Relaxed structures: Si0.125Ge0.875/In0.25Ga0.75P0.5Sb0.5 on In0.25Ga0.75As(110)

Each layer is strained to the substrate's lattice, and an alloy is one quasirandom cell.

Bulk In0.25Ga0.75P0.5Sb0.5, strained in its (110) plane (12 Ga, 4 In, 8 P and 8 Sb atoms), relaxed in r2SCAN+rVV10:
32
Lattice="8.1459 0 0 0 11.52 0 0 0 8.4038" pbc="T T T"
In 7.948 0.062 0.912
Ga 4.136 5.899 0.857
Sb 6.145 4.295 1.006
P 6.11 9.869 1.026
Sb 2.1 10.098 1.034
Sb 1.985 4.48 1.062
Ga 8.052 6.034 1.07
Ga 4.336 11.386 1.081
Sb 4.16 1.376 3.209
Ga 2.09 2.944 3.155
Sb 4.177 7.158 3.181
P 7.961 7.198 3.202
Ga 6.205 8.742 3.173
Sb 8.115 1.479 3.274
In 1.869 8.628 3.329
Ga 6.107 3.083 3.353
Sb 2.028 4.484 5.231
P 6.157 4.383 5.313
Ga 7.966 5.901 5.258
P 6.146 9.967 5.269
P 1.983 10.151 5.319
Ga 4.111 11.256 5.253
Ga 4.28 5.77 5.405
Ga 8.083 11.398 5.351
P 7.967 1.357 7.173
Ga 6.229 2.906 7.156
In 2.036 8.496 7.219
Sb 4.207 1.293 7.324
In 1.882 2.744 7.337
P 4.222 7.194 7.283
P 8.005 7.185 7.322
Ga 6.121 8.625 7.32

A superlattice of the two layers (24 Ga, 56 Ge, 8 In, 16 P, 16 Sb and 8 Si atoms), relaxed in r2SCAN:
128
Lattice="8.1459 0 0 0 11.52 0 0 0 32.5528" pbc="T T T"
Ge 6.148 4.345 0.884
Ge 4.116 5.793 0.905
Ge 8.117 5.845 0.894
Ge 6.16 10.075 0.912
Si 8.095 0.056 0.979
Ge 2.015 4.449 0.969
Ge 1.968 10.186 0.999
Ge 4.099 11.446 1.076
Si 0 1.524 2.862
Ge 4.065 1.544 2.919
Ge 6.143 2.923 2.899
Ge 1.998 2.973 2.945
Ge 0.004 7.296 2.9
Ge 4.064 7.298 2.873
Ge 6.119 8.688 2.929
Ge 2.02 8.74 2.966
Ge 0.031 0.069 4.816
Ge 4.034 5.796 4.842
Ge 4.037 0.059 4.885
Si 2.029 4.381 4.901
Ge 6.11 4.399 4.863
Ge 0.032 5.786 4.858
Si 2.032 10.174 4.892
Ge 6.108 10.186 4.874
Ge 0.005 1.509 6.83
Ge 6.111 2.937 6.836
Ge 2.03 2.962 6.846
Ge 0.006 7.291 6.828
Ge 4.062 7.299 6.817
Ge 2.024 8.747 6.83
Ge 4.063 1.529 6.853
Ge 6.117 8.722 6.855
Si 0.002 0.103 8.802
Ge 4.068 0.072 8.828
Ge 2.029 4.413 8.829
Ge 6.114 4.404 8.813
Ge 0.001 5.842 8.828
Ge 4.07 5.833 8.801
Ge 1.998 10.206 8.814
Ge 6.146 10.195 8.85
Si 0.009 1.505 10.714
Ge 4.061 1.534 10.797
Ge 1.999 2.948 10.809
Ge 6.144 2.909 10.777
Ge 0.015 7.282 10.836
Ge 4.06 7.307 10.77
Ge 2.028 8.741 10.79
Ge 6.119 8.7 10.835
Ge 0.029 0.061 12.649
Ge 6.105 4.433 12.717
Ge 4.048 5.814 12.725
Si 2.033 10.179 12.717
Ge 4.042 0.046 12.752
Si 2.043 4.405 12.751
Ge 0.026 5.804 12.829
Ge 6.112 10.19 12.804
Ge 8.14 1.55 14.583
Ge 2.061 2.887 14.622
Ge 6.105 2.901 14.609
Ge 2.034 8.636 14.566
Ge 4.07 7.258 14.721
Ge 4.109 1.455 14.757
Ge 8.141 7.274 14.835
Ge 6.101 8.688 14.784
In 7.985 0.055 16.665
Ga 4.068 5.866 16.717
Sb 2.115 10.045 16.746
Ga 4.28 11.484 16.704
Sb 1.994 4.327 16.819
P 6.071 9.934 16.835
Sb 6.12 4.306 16.854
Ga 8.111 5.983 16.932
Ga 2.075 2.795 18.92
Sb 4.16 1.27 18.976
Sb 4.183 7.088 19.032
P 7.964 7.138 19.032
Ga 6.195 8.692 18.955
Sb 8.093 1.36 19.1
In 1.882 8.562 19.073
Ga 6.097 2.988 19.151
Sb 2.022 4.41 20.955
Ga 4.116 11.168 21.031
P 6.158 4.297 21.112
Ga 7.96 5.828 21.066
P 6.144 9.876 21.071
P 1.983 10.07 21.083
Ga 4.28 5.684 21.233
Ga 8.077 11.307 21.186
P 7.974 1.27 23.007
Ga 6.237 2.82 22.955
In 2.038 8.418 22.994
Sb 4.204 1.221 23.088
In 1.881 2.677 23.076
P 4.217 7.101 23.107
P 8.01 7.101 23.118
Ga 6.12 8.528 23.109
Ga 4.138 5.806 25.083
Sb 6.153 4.208 25.208
Sb 1.986 4.383 25.232
Ga 8.061 5.945 25.25
P 6.11 9.797 25.194
Sb 2.104 10.009 25.225
Ga 4.333 11.305 25.243
In 7.957 11.503 25.164
Ga 2.089 2.844 27.323
Ga 6.212 8.677 27.325
Sb 4.165 1.288 27.375
Sb 4.196 7.073 27.4
P 7.964 7.127 27.354
Sb 8.111 1.393 27.546
In 1.882 8.539 27.528
Ga 6.103 3 27.556
Sb 2.019 4.395 29.385
Ga 7.969 5.813 29.375
P 6.159 9.884 29.41
Ga 4.119 11.168 29.417
P 6.171 4.275 29.527
P 1.994 10.065 29.518
Ga 4.28 5.673 29.62
Ga 8.096 11.318 29.64
Sb 4.174 1.296 31.424
P 8.036 7.116 31.409
Ga 6.256 2.877 31.473
P 4.203 7.127 31.492
In 2.035 8.539 31.532
Ga 6.135 8.579 31.459
P 8.009 1.226 31.564
In 1.863 2.764 31.578
